Relaxed point defects in SrGeP2O8 (C2/c)

Each is one defect in a periodic cell, named by the atoms that it adds and removes. Nearby atoms may have rearranged, and its site needn't be the most stable one. Unless it was free, the lattice is the bulk crystal's, which may come from another functional.

F in place of one O atom (FGe10O79P20Sr10, charge -1), loosely relaxed in r2SCAN:
120
Lattice="-8.1205 7.615 0.0129 4.7595 7.615 7.1341 3.3609 10.1534 -7.147" pbc="T T T"
Ge -0.701 13.953 -7.12
F 2.653 11.213 -6.639
O 0.296 12.517 -6.445
O -1.825 13.881 -5.672
Sr 2.546 8.876 -5.461
P 0.082 11.346 -5.453
Sr 2.524 13.464 -5.387
P -3.289 13.943 -5.264
O -1.39 11.34 -5.072
O -1.2 16.393 -5.043
O -3.448 17.688 -4.63
O -3.607 12.62 -4.487
O 4.75 12.541 -4.357
O 1.063 11.492 -4.323
O -3.46 15.126 -4.276
O 1.265 16.589 -4.334
Ge -2.423 11.437 -3.576
Ge -2.365 16.538 -3.624
O -1.284 7.747 -2.877
O -1.326 12.831 -2.896
O -1.279 17.902 -2.852
O 2.167 8.819 -2.816
O 2.159 13.762 -2.818
O -1.22 10.261 -2.673
O -5.969 11.28 -2.719
O -1.21 15.343 -2.657
O -1.186 20.419 -2.636
O 4.634 14.029 -2.173
O -3.479 11.487 -2.089
O -3.47 16.616 -2.143
P -1.471 8.939 -1.894
P -1.507 14.017 -1.904
P -1.483 19.092 -1.874
Sr 0.879 6.601 -1.815
Sr 0.817 11.652 -1.777
Sr 0.811 16.757 -1.787
P 3.197 8.949 -1.728
P 3.184 13.976 -1.738
P 3.171 19.084 -1.715
P -4.935 11.437 -1.642
O -2.967 14.054 -1.485
O 5.16 16.566 -1.476
O -2.944 19.129 -1.455
O -2.922 8.95 -1.447
O 2.865 15.323 -1.01
O 2.88 20.414 -0.958
O 2.9 10.263 -0.937
O -5.223 12.784 -0.903
O -0.46 23.94 -0.854
O -0.451 3.701 -0.765
O -5.167 7.711 -0.838
O -0.422 8.819 -0.822
O -0.485 13.853 -0.81
O -0.47 18.943 -0.768
O 3.005 7.756 -0.742
O 3.006 12.836 -0.693
O 2.958 17.895 -0.731
O -5.072 10.277 -0.619
Ge 4.072 11.427 -0.005
Ge -4.044 13.971 -0.005
Ge 4.02 16.473 -0.034
Ge -3.944 8.879 0.068
O 0.523 6.523 0.74
O -2.854 7.421 0.68
O -2.93 12.591 0.675
O 5.102 15.081 0.658
O -2.977 17.644 0.714
O 0.49 11.555 0.793
O 0.4 16.554 0.814
O 0.467 21.712 0.764
O -2.737 10.104 0.919
O 5.238 12.587 0.942
O -2.879 15.147 0.929
O -2.832 4.915 0.97
O 5.115 17.62 0.955
O 2.889 16.39 1.414
O 2.987 6.291 1.452
O 2.968 11.357 1.466
P -3.099 6.266 1.704
O -4.814 8.808 1.663
P -6.389 8.866 1.695
P -3.102 11.416 1.682
P 4.938 13.928 1.683
P -3.179 16.462 1.712
P 1.518 6.304 1.847
Sr -0.787 8.606 1.775
Sr -0.835 13.765 1.8
Sr -0.881 18.786 1.844
P 1.51 11.386 1.885
P 1.452 16.438 1.886
O 3.473 8.821 2.092
O -4.563 11.372 2.082
O 3.475 13.888 2.106
O 1.209 4.953 2.551
O 1.217 10.05 2.634
O 1.194 15.121 2.677
O -2.104 11.614 2.793
O 5.955 14.086 2.775
O -2.17 16.602 2.813
O 1.321 7.457 2.881
O 1.316 12.552 2.897
O 1.263 17.63 2.866
Ge -5.731 11.395 3.512
Ge 2.391 8.876 3.571
Ge 2.395 13.953 3.583
O -4.699 12.823 4.213
O -1.207 8.791 4.332
O 3.467 10.266 4.292
O -1.171 13.897 4.405
O 3.551 7.699 4.485
O 3.571 12.778 4.508
O 1.273 8.95 5.025
O 1.316 14.03 5.064
P 3.246 6.361 5.221
P 3.278 11.452 5.278
Sr -2.519 11.688 5.353
P -0.141 14.019 5.493
O 1.82 11.486 5.701
Sr -2.625 16.634 5.66
O -0.35 12.822 6.465

F in place of one O atom (FGe10O79P20Sr10, atomic moments summing to 0.9 μB), loosely relaxed in r2SCAN:
120
Lattice="-8.1205 7.615 0.0129 4.7595 7.615 7.1341 3.3609 10.1534 -7.147" pbc="T T T"
O 0.367 12.535 -6.493
O -1.81 13.89 -5.692
P 0.18 11.388 -5.463
Sr 2.481 8.551 -5.352
Sr 2.454 13.819 -5.331
P -3.263 13.911 -5.265
O -1.285 11.366 -5.061
O -1.291 16.5 -5.059
P -3.494 19.002 -5.08
O -3.554 12.586 -4.507
O 1.196 11.575 -4.367
O -3.676 17.64 -4.417
O -3.444 15.091 -4.262
O 1.182 16.486 -4.305
O 4.543 12.574 -4.146
Ge -2.372 11.422 -3.582
Ge 5.75 13.991 -3.552
Ge -2.368 16.472 -3.558
O -1.238 7.735 -2.943
O -1.302 12.83 -2.886
O -1.327 17.916 -2.9
O 2.188 8.728 -2.785
O -5.952 11.423 -2.848
O 2.174 13.854 -2.772
O -1.138 10.262 -2.703
O -1.185 15.328 -2.649
O -1.214 20.416 -2.624
O -3.471 11.504 -2.115
O 4.659 14.063 -2.076
O -3.455 16.554 -2.08
P -1.42 8.924 -1.961
P -1.485 13.999 -1.881
P -1.508 19.078 -1.88
Sr 0.858 6.571 -1.8
Sr 0.852 11.693 -1.789
Sr 0.846 16.742 -1.782
P 3.2 8.918 -1.687
P -4.948 11.52 -1.728
P 3.193 14.013 -1.678
P 3.182 19.07 -1.71
O -2.892 8.964 -1.597
O -2.936 14.046 -1.45
O 5.165 16.589 -1.465
O -2.965 19.109 -1.464
O -5.308 7.683 -1.016
O 2.89 10.267 -0.97
O -5.217 12.855 -0.967
O 2.868 20.403 -0.966
O 2.884 15.342 -0.928
O -0.487 3.704 -0.778
O -0.424 8.771 -0.846
O -0.453 13.847 -0.797
O -0.48 18.905 -0.797
O -0.479 23.998 -0.768
O 3.007 7.778 -0.652
O -5.195 10.354 -0.749
O 2.996 12.834 -0.684
O 2.993 17.908 -0.693
Ge -3.943 8.888 -0.13
Ge 4.06 11.414 -0.008
Ge -4.046 13.968 0.015
Ge 4.064 16.504 0.001
O -2.836 7.399 0.708
O -3.011 12.556 0.704
O 5.124 15.08 0.673
O -2.989 17.62 0.69
O 0.483 6.442 0.797
O 0.485 11.523 0.78
O 0.486 16.606 0.779
O 0.46 21.682 0.79
O 0.401 1.404 0.861
O 5.24 12.576 0.919
O -2.925 4.925 0.958
O -2.754 10.096 0.986
O -2.867 15.122 0.96
O 5.243 17.651 0.952
O 2.968 6.247 1.467
O 2.965 11.323 1.456
O 2.968 16.423 1.468
P -3.166 6.273 1.702
F -5.345 8.821 1.723
P -3.172 11.386 1.723
P 4.927 13.903 1.672
P -3.173 16.456 1.705
Sr -0.817 8.608 1.755
Sr -0.836 13.682 1.779
Sr -0.831 18.786 1.77
P 1.513 6.296 1.885
P 1.506 11.367 1.875
P 1.505 16.452 1.875
O 3.489 8.795 2.109
O -4.653 11.273 2.118
O 3.465 13.858 2.074
O 1.21 4.965 2.645
O 1.209 10.037 2.631
O 1.21 15.123 2.63
O 5.947 14.068 2.765
O -2.154 16.634 2.798
O 1.322 7.468 2.886
O -2.211 11.63 2.854
O 1.317 12.541 2.873
O 1.311 17.633 2.868
Ge 2.389 8.886 3.573
Ge 2.385 13.954 3.558
O -1.192 8.736 4.339
O 3.458 10.297 4.254
O -4.663 12.851 4.269
O -1.173 13.751 4.283
O 3.568 7.734 4.522
O 3.56 12.798 4.499
O 1.283 8.961 5.032
O 1.284 14.042 5.022
P 3.265 6.404 5.271
P 3.257 11.471 5.255
Sr -2.519 11.694 5.358
P -0.194 13.976 5.402
Sr -2.5 16.796 5.366
O 1.795 11.502 5.658
O -0.374 12.813 6.426
Ge 0.684 11.409 7.115

F in place of one O atom (FGe10O79P20Sr10, charge -3), loosely relaxed in r2SCAN:
120
Lattice="-8.1205 7.615 0.0129 4.7595 7.615 7.1341 3.3609 10.1534 -7.147" pbc="T T T"
Ge -0.762 14.03 -7.109
O 0.321 12.568 -6.515
O -1.852 14.022 -5.62
P 0.111 11.407 -5.507
Sr 2.448 8.435 -5.285
Sr 2.419 13.823 -5.34
O -1.367 11.376 -5.17
P -3.342 13.917 -5.24
P -3.804 19.025 -5.112
O -3.589 12.473 -4.688
O -0.204 17.08 -4.678
O 3.707 10.273 -4.402
O 1.074 11.606 -4.374
O 4.448 12.655 -4.233
O -3.676 14.878 -4.119
Ge -2.431 11.416 -3.661
Ge -2.261 16.519 -3.548
O -1.3 7.72 -2.939
O -1.183 10.243 -2.867
O -1.351 12.781 -2.944
O -6.008 11.515 -2.808
O 2.104 13.84 -2.757
O -1.281 20.351 -2.763
O 2.159 8.648 -2.671
O -1.025 15.211 -2.551
Sr 1.049 16.626 -2.328
O -1.031 17.889 -2.29
O -3.516 11.554 -2.192
O 4.606 14.058 -2.138
P -1.446 8.966 -2.018
O -3.453 16.556 -1.995
P -1.436 13.905 -1.867
Sr 0.839 6.553 -1.778
Sr 0.827 11.538 -1.836
P -4.963 11.533 -1.703
P 3.158 13.985 -1.693
P 3.192 19.099 -1.712
P -1.447 19.207 -1.701
Sr 0.752 21.719 -1.749
P 3.226 8.882 -1.628
O -2.865 9.049 -1.55
O 5.127 16.563 -1.49
O -2.875 14.035 -1.392
O -2.959 19.166 -1.425
O -0.33 8.924 -1.003
O 2.866 10.247 -0.92
O -5.197 12.877 -0.929
O 2.859 15.315 -0.939
O 2.86 20.406 -0.932
O -0.528 3.921 -0.765
O -5.184 10.372 -0.757
O -0.453 13.537 -0.775
O 2.944 17.885 -0.771
O 2.967 12.809 -0.696
O -0.552 23.876 -0.74
O 3.043 7.772 -0.548
O -0.568 19.585 -0.545
Ge -3.876 8.674 0.004
Ge 4.051 11.395 -0.016
Ge -4.003 13.957 0.043
Ge 4.016 16.509 -0.028
O -2.115 7.231 0.442
O 0.294 1.637 0.731
O 0.748 6.614 0.705
O -2.995 12.504 0.704
O 5.062 15.072 0.665
O 0.434 16.663 0.69
O -2.979 17.622 0.72
O 0.472 21.76 0.748
O 0.476 11.313 0.826
O 5.199 17.668 0.912
O -2.913 4.929 0.989
O -2.689 10.058 0.97
O 5.163 12.572 0.977
O -2.81 15.124 1.017
O 2.904 16.435 1.424
O 2.969 11.322 1.473
P -2.516 6.32 1.6
O 3.113 6.252 1.572
Sr -0.578 8.788 1.574
P -3.19 11.306 1.7
Sr -0.871 13.562 1.741
P 4.833 13.912 1.676
P -3.129 16.46 1.743
F -5.685 8.516 1.763
P 1.425 16.465 1.795
Sr -0.873 18.795 1.801
P 1.625 6.339 1.883
P 1.523 11.331 1.911
O -4.69 11.182 2.027
O 3.365 13.897 2.043
O 3.541 8.82 2.186
O -1.31 6.029 2.499
O 1.123 15.118 2.532
O 1.249 4.991 2.562
O 1.291 10.058 2.763
O 1.268 12.561 2.803
O 5.826 14.087 2.792
O -2.114 16.672 2.832
O 1.243 17.594 2.846
O 1.401 7.477 2.925
O -2.291 11.553 2.873
Ge 2.35 3.789 3.51
Ge 2.289 14 3.539
Ge 2.445 8.865 3.663
O -4.704 12.816 4.246
O -1.157 13.403 4.168
O -1.112 8.811 4.269
O 3.473 10.301 4.371
O 3.471 12.806 4.412
O 3.601 7.7 4.59
O 1.174 14.088 4.976
O 1.318 8.961 5.108
P 3.239 6.34 5.278
P 3.202 11.546 5.276
P -0.331 13.925 5.31
Sr -2.485 16.946 5.411
O 1.74 11.548 5.668
O -0.883 15.227 5.82
O -0.415 12.861 6.465

F in place of one O atom (FGe10O79P20Sr10, charge -2, atomic moments summing to 0.9 μB), loosely relaxed in r2SCAN:
120
Lattice="-8.1205 7.615 0.0129 4.7595 7.615 7.1341 3.3609 10.1534 -7.147" pbc="T T T"
O 0.325 12.549 -6.508
O -1.813 13.895 -5.726
P 0.12 11.398 -5.492
Sr 2.501 8.555 -5.415
P -3.263 13.914 -5.291
Sr 2.312 13.874 -5.186
O -1.353 11.368 -5.117
O -1.237 16.522 -5.063
P -3.754 18.905 -5.056
O -3.572 12.577 -4.561
O 1.094 11.583 -4.362
O -3.711 17.502 -4.432
O -3.422 15.052 -4.25
O 3.954 12.366 -4.122
O 1.11 15.998 -4.143
Ge -2.408 11.427 -3.607
Ge -2.345 16.478 -3.585
O -1.209 7.731 -2.91
O -5.979 11.604 -2.885
O -1.325 12.829 -2.923
O -1.297 17.897 -2.893
O 2.231 8.751 -2.785
O -1.177 10.269 -2.776
O -1.187 15.319 -2.653
O 2.082 13.81 -2.641
O -1.06 20.374 -2.53
O -3.507 11.528 -2.15
O 4.609 14.079 -2.067
O -3.411 16.566 -2.075
P -1.435 8.957 -1.969
P -1.494 13.991 -1.909
Sr 0.912 6.619 -1.818
Sr 0.853 11.641 -1.803
Sr 0.836 16.672 -1.766
P -1.436 19.05 -1.85
P 3.246 8.94 -1.688
P -4.987 11.576 -1.745
P 3.174 19.045 -1.74
O -2.875 8.944 -1.562
P 3.175 13.997 -1.629
O -2.936 14.066 -1.462
O 5.149 16.576 -1.481
O -2.907 19.129 -1.447
O -5.507 7.622 -1.225
O 2.935 10.292 -0.973
O 2.841 20.382 -1.009
O -0.352 8.894 -0.924
O -5.189 12.906 -0.947
O 2.852 15.333 -0.876
O -5.284 10.412 -0.82
O -0.45 13.812 -0.838
O -0.508 23.92 -0.785
O -0.545 3.706 -0.699
O 2.97 17.896 -0.707
O -0.463 18.76 -0.73
O 3.049 7.817 -0.641
O 3.009 12.83 -0.607
Ge -3.964 8.885 0.007
Ge 4.109 11.435 -0.008
Ge -4.011 13.997 0.036
Ge 4.048 16.504 -0.012
O 0.585 6.668 0.693
O -2.873 12.684 0.705
O 5.116 15.095 0.67
O -2.953 17.652 0.714
O 0.268 1.108 0.783
O -2.958 4.977 0.817
O -2.546 10.242 0.751
O 0.562 11.473 0.79
O 0.473 16.506 0.792
O 0.462 21.705 0.765
O 5.278 12.602 0.943
O 5.215 17.663 0.931
O -2.822 15.177 0.962
O -2.514 7.39 1.082
O 3.007 6.283 1.484
O 3.036 11.321 1.483
O 2.962 16.432 1.478
Sr -0.673 8.852 1.634
P -3.022 11.412 1.614
Sr -0.755 13.718 1.713
P 4.944 13.93 1.682
P -3.134 16.487 1.73
P -3.082 6.193 1.795
P 1.523 6.367 1.833
Sr -0.835 18.785 1.788
F -5.601 8.992 1.887
P 1.581 11.383 1.897
P 1.5 16.434 1.886
O -4.482 11.281 1.989
O 3.531 8.818 2.141
O 3.496 13.869 2.118
O 1.12 5.039 2.514
O 1.283 10.089 2.701
O 1.238 15.132 2.683
O -2.053 11.566 2.762
O 1.368 12.581 2.844
O 5.977 14.132 2.755
O -2.121 16.673 2.826
O 1.267 17.641 2.835
O 1.356 7.509 2.885
Ge -5.723 11.434 3.528
Ge 2.422 8.882 3.606
Ge 2.405 13.968 3.615
O -1.088 13.565 4.127
O -4.669 12.87 4.213
O -1.166 8.682 4.286
O 3.497 10.294 4.298
O 3.578 12.796 4.54
O 3.581 7.733 4.557
O 1.29 8.939 5.051
O 1.276 14.025 5.051
Sr -2.501 11.701 5.249
P 3.251 6.373 5.252
P 3.251 11.468 5.293
P -0.243 13.949 5.315
Sr -2.523 16.816 5.449
O 1.764 11.47 5.601
O -0.431 12.796 6.371
Ge 0.651 11.432 7.06

F in place of one O atom (FGe20O159P40Sr20, charge +1), relaxed in r2SCAN:
240
Lattice="4.7595 -12.6917 7.1341 4.7595 12.6917 7.1341 -6.7218 0 14.2939" pbc="T T T"
O 1.161 -0.102 2.622
O 1.239 2.434 2.817
O 1.303 -2.686 2.886
Ge 2.392 -6.364 3.587
Ge 2.389 -1.324 3.593
Ge 2.385 3.871 3.586
O 1.273 -1.185 5.029
O 1.269 3.877 5.03
P 3.227 1.316 5.241
P 3.264 -8.863 5.28
P 3.258 -3.779 5.274
P 3.259 6.413 5.27
P -0.19 -1.221 5.451
O 1.796 -3.726 5.674
O 1.769 1.352 5.656
O 1.797 6.425 5.672
O -0.486 0.111 6.199
O -0.38 -2.394 6.45
O -0.382 2.685 6.459
Ge 0.691 -3.796 7.143
Ge 0.69 1.273 7.145
O 1.765 -0.132 7.819
O 1.77 4.939 7.822
O 5.214 -6.248 7.937
O 1.774 -5.183 7.853
O 5.245 -1.142 7.918
O 5.248 3.928 7.925
O 5.234 8.987 7.933
O 1.839 -7.688 8.017
O 1.869 -2.631 8.066
O 1.873 2.436 8.067
O 1.875 7.508 8.08
O -0.407 -3.875 8.609
O -0.401 1.196 8.612
P 1.556 -6.38 8.814
P 1.569 -1.304 8.824
P 1.573 3.766 8.825
P 1.557 8.835 8.83
Sr 3.914 -4.031 8.931
Sr 3.916 1.02 8.92
Sr 3.922 6.08 8.927
Sr 3.799 -8.9 9.007
P -1.862 1.232 9.025
Sr 3.865 11.063 8.951
O 0.105 -6.408 9.242
O 0.109 -1.34 9.238
O 0.112 3.735 9.239
O 5.956 -7.693 9.795
O 5.97 -2.628 9.769
O -2.165 -0.098 9.778
O 5.974 2.431 9.762
O 5.973 7.499 9.777
O 2.642 -11.271 9.9
O 2.605 -6.3 9.898
O 2.595 -1.15 9.913
O 2.597 3.921 9.917
O 2.577 8.999 9.927
O 6.066 -5.191 10.008
O -2.06 -2.672 10.033
O 6.081 -0.13 10.012
O -2.056 2.405 10.029
O 6.082 4.931 10.026
Ge 7.144 -3.785 10.707
Ge -0.985 -1.263 10.708
Ge -0.982 3.815 10.709
O 0.085 -4.926 11.396
O 0.094 0.145 11.388
O 0.085 5.222 11.399
O 3.541 -8.977 11.513
O 3.561 -3.924 11.495
O 3.566 1.137 11.483
O 3.563 6.252 11.48
O 3.554 11.309 11.488
O 0.195 -7.496 11.639
O 0.189 -2.422 11.649
O 0.202 2.653 11.64
O 0.186 7.726 11.648
O 6.045 -3.723 12.172
O -2.086 -1.176 12.182
O 6.048 1.347 12.168
O -2.077 3.885 12.188
O 6.047 6.421 12.181
P -0.105 -8.827 12.393
P -0.109 -3.754 12.401
P 8.025 -1.209 12.407
P -0.093 1.32 12.385
P -0.112 6.396 12.401
Sr 2.227 -11.164 12.496
Sr 2.23 -6.078 12.505
Sr 2.24 -1.014 12.489
Sr 2.23 4.078 12.489
Sr 2.222 9.13 12.508
P 4.571 -8.83 12.601
P 4.585 -3.757 12.588
P -3.543 -1.216 12.601
P 4.585 1.309 12.575
P 4.58 6.395 12.579
O -1.569 -3.718 12.82
O 6.564 -1.182 12.814
O -1.56 1.355 12.791
O 6.555 3.87 12.794
O -1.573 6.425 12.816
O 4.283 -7.498 13.345
O 4.285 -2.423 13.335
O 4.271 2.642 13.321
O 4.286 7.722 13.343
O -3.846 0.118 13.365
O 0.921 -8.984 13.483
O 0.915 -3.915 13.492
O 0.915 1.16 13.488
O 0.91 6.239 13.494
O 0.916 11.308 13.489
O 4.391 -4.93 13.592
O -3.741 -2.392 13.597
O 4.392 0.147 13.592
O -3.746 2.674 13.594
O 4.368 5.213 13.567
Ge -2.639 1.279 14.249
Ge 5.439 3.803 14.249
Ge 5.458 -6.339 14.281
Ge -2.665 -3.808 14.285
Ge 5.46 -1.258 14.277
O -1.596 -5.211 14.979
O 6.521 -2.682 14.962
O -1.613 -0.13 14.97
O 6.535 2.423 14.96
O -1.612 4.939 14.975
O 1.879 -11.298 15.063
O 1.879 -6.232 15.065
O 1.881 -1.145 15.064
F -6.183 1.329 15.082
O 1.868 3.926 15.067
O 1.87 9.007 15.07
O -1.482 -7.716 15.218
O -1.504 -2.633 15.229
O 6.653 -0.096 15.214
O -1.51 2.435 15.225
O -1.492 7.511 15.229
O 4.36 -6.419 15.749
O 4.366 -1.34 15.745
O -3.78 1.206 15.734
O 4.356 3.74 15.729
O -3.759 -3.881 15.759
Sr 0.577 -9.115 16.032
P -1.78 -6.389 15.98
P -1.807 -1.303 15.976
P 6.358 1.243 15.96
P -1.81 3.771 15.977
P -1.785 8.849 15.976
Sr 0.558 -4.06 16.062
Sr 0.567 1.02 16.06
Sr 0.554 6.092 16.066
Sr 0.561 11.169 16.055
P 2.9 -6.384 16.16
P 2.904 -1.306 16.156
P 2.898 3.769 16.154
P 2.894 8.847 16.161
P -5.15 1.213 16.286
O -3.235 -6.429 16.412
O 4.859 -3.888 16.373
O -3.277 -1.327 16.387
O 4.902 1.202 16.388
O -3.278 3.73 16.388
O 2.599 -7.715 16.915
O 2.598 -2.635 16.91
O 2.607 2.435 16.904
O 2.593 7.515 16.912
O -0.728 -11.302 17.011
O -0.752 -6.231 17.067
O -0.794 -1.133 17.072
O -0.795 3.922 17.075
O -0.759 9.012 17.066
O 2.698 -5.211 17.161
O 2.712 -0.13 17.156
O 2.705 4.942 17.158
Ge 3.769 -3.801 17.847
Ge 3.785 1.276 17.843
Ge 3.768 6.355 17.848
O 4.848 -2.396 18.526
O -3.313 0.15 18.515
O 4.853 2.69 18.527
O 0.206 -9.003 18.63
O -3.266 -4.944 18.56
O 0.191 -3.917 18.637
O 0.201 1.162 18.632
O -3.255 5.236 18.558
O 0.191 6.235 18.64
O 0.183 11.348 18.647
O -3.146 -7.518 18.845
O -3.15 -2.444 18.812
O 4.957 0.11 18.781
O -3.201 2.643 18.765
O -3.165 7.736 18.803
O 2.674 -3.727 19.317
O 2.685 1.357 19.31
O 2.675 6.434 19.318
Sr -1.05 -11.169 19.445
P 4.653 -1.222 19.53
Sr -1.113 -6.076 19.635
Sr -1.111 -0.989 19.64
Sr -1.119 4.067 19.648
Sr -1.119 9.145 19.64
P 1.223 -8.832 19.729
P 1.214 -3.756 19.729
P 1.226 1.323 19.724
P 1.215 6.398 19.731
O 3.192 -1.191 19.939
O 3.195 3.901 19.942
O 0.914 -7.508 20.483
O 0.913 -2.425 20.48
O 0.922 2.655 20.474
O 0.915 7.73 20.485
O -2.463 1.159 20.614
O -2.456 -9.068 20.684
O 1.017 -4.929 20.735
O -2.446 -3.934 20.662
O 1.03 0.151 20.728
O 1.022 5.227 20.737
O -2.441 6.249 20.653
O -2.438 11.34 20.67
Ge 2.092 -6.332 21.418
Ge 2.097 -1.267 21.408
Ge 2.098 3.819 21.41
O 3.167 -2.677 22.1
O 3.171 2.405 22.077
O 3.28 -0.104 22.332
O 0.988 -6.419 22.884
O 1.008 -1.338 22.884
O 1.011 3.731 22.886
P 2.982 1.23 23.072
P -0.466 -6.369 23.311
P -0.45 -1.301 23.302
P -0.447 3.764 23.307
P -0.457 8.823 23.311
O 1.517 -3.875 23.534
O 1.537 1.197 23.528
Ge 0.425 1.273 24.993
O 1.504 -2.388 25.705
O 1.507 2.678 25.677
O 1.608 0.116 25.936

F in place of one O atom (FGe10O79P20Sr10, charge +1), loosely relaxed in HSE06:
120
Lattice="-8.1205 7.615 0.0129 4.7595 7.615 7.1341 3.3609 10.1534 -7.147" pbc="T T T"
O 0.371 12.577 -6.447
O -1.809 13.889 -5.709
P 0.205 11.398 -5.453
Sr 2.464 8.5 -5.33
P -3.257 13.897 -5.274
Sr 2.392 13.952 -5.267
P -3.193 18.981 -5.157
O -1.245 11.35 -5.017
O -1.311 16.44 -5.036
O -3.53 12.576 -4.51
O -3.587 17.668 -4.52
O 1.242 11.579 -4.381
O 1.179 16.532 -4.379
O 4.608 12.584 -4.342
O -3.448 15.082 -4.28
Ge -2.364 11.407 -3.573
Ge -2.371 16.439 -3.547
O -1.295 7.735 -2.865
O -1.304 12.818 -2.871
O -1.35 17.906 -2.915
O 2.156 8.758 -2.801
O -5.934 11.283 -2.807
O 2.147 13.885 -2.764
O -1.245 20.399 -2.664
O -1.192 10.244 -2.635
O -1.199 15.316 -2.62
O -3.468 11.485 -2.109
O 4.631 14.027 -2.128
O -3.494 16.57 -2.127
P -1.481 8.918 -1.882
P -1.501 13.981 -1.868
P -1.526 19.072 -1.902
Sr 0.839 6.594 -1.786
Sr 0.839 11.68 -1.781
Sr 0.856 16.753 -1.776
P 3.171 8.922 -1.708
P -4.926 11.456 -1.708
P 3.18 14.016 -1.682
P 3.195 19.059 -1.709
O -2.941 8.951 -1.471
O -2.961 14.024 -1.47
O -2.978 19.108 -1.479
O 5.183 16.571 -1.444
O 2.881 10.252 -0.964
O -5.229 12.779 -0.955
O 2.881 20.394 -0.973
O -5.224 7.713 -0.909
O 2.911 15.339 -0.924
O -0.476 8.767 -0.779
O -0.49 13.829 -0.773
O -0.497 18.907 -0.824
O -0.464 24.035 -0.751
O -0.5 3.631 -0.745
O 2.989 7.746 -0.716
O -5.13 10.274 -0.713
O 2.991 12.829 -0.706
O 3.014 17.903 -0.692
Ge -4.035 8.895 -0.03
Ge 4.051 11.416 -0.02
Ge -4.066 13.953 -0.014
Ge 4.079 16.506 0.015
O -3.004 7.515 0.739
O -3.015 12.55 0.699
O 5.128 15.077 0.704
O -3.004 17.618 0.658
F 0.532 1.314 0.785
O 0.457 6.437 0.801
O 0.479 11.53 0.791
O 0.518 16.604 0.776
O 0.469 21.657 0.782
O -2.947 5.01 0.877
O -2.914 10.056 0.943
O 5.229 12.573 0.913
O -2.894 15.115 0.91
O 5.264 17.676 0.94
O 2.945 6.264 1.428
O -5.189 8.826 1.436
O 2.957 11.334 1.439
O 2.987 16.423 1.473
P -3.218 6.306 1.681
P -3.204 11.384 1.698
P 4.937 13.889 1.686
P -3.178 16.446 1.652
Sr -0.813 18.778 1.744
Sr -0.825 8.651 1.782
Sr -0.826 13.7 1.776
P 1.502 6.313 1.871
P 1.507 11.376 1.874
P 1.526 16.446 1.877
O 3.506 8.797 2.112
O -4.663 11.346 2.125
O 3.489 13.854 2.12
O 1.224 10.047 2.629
O 1.231 15.12 2.63
O 1.216 4.996 2.655
O -2.124 16.607 2.713
O -2.189 11.538 2.791
O 5.961 14.034 2.775
O 1.327 7.491 2.857
O 1.324 12.547 2.875
O 1.326 17.626 2.865
Ge 2.39 3.869 3.588
Ge 2.392 8.891 3.565
Ge 2.391 13.944 3.578
O -1.18 8.721 4.347
O 3.466 10.29 4.257
O -4.648 12.84 4.31
O -1.21 13.913 4.346
O 3.563 7.726 4.517
O 3.562 12.787 4.551
O 1.289 8.948 5.023
O 1.273 14.037 5.027
Sr -2.435 16.749 5.139
P 3.277 6.41 5.289
P 3.265 11.444 5.279
Sr -2.526 11.669 5.356
P -0.184 14.01 5.437
O 1.798 11.475 5.663
O -0.396 12.81 6.394
Ge 0.68 11.407 7.101
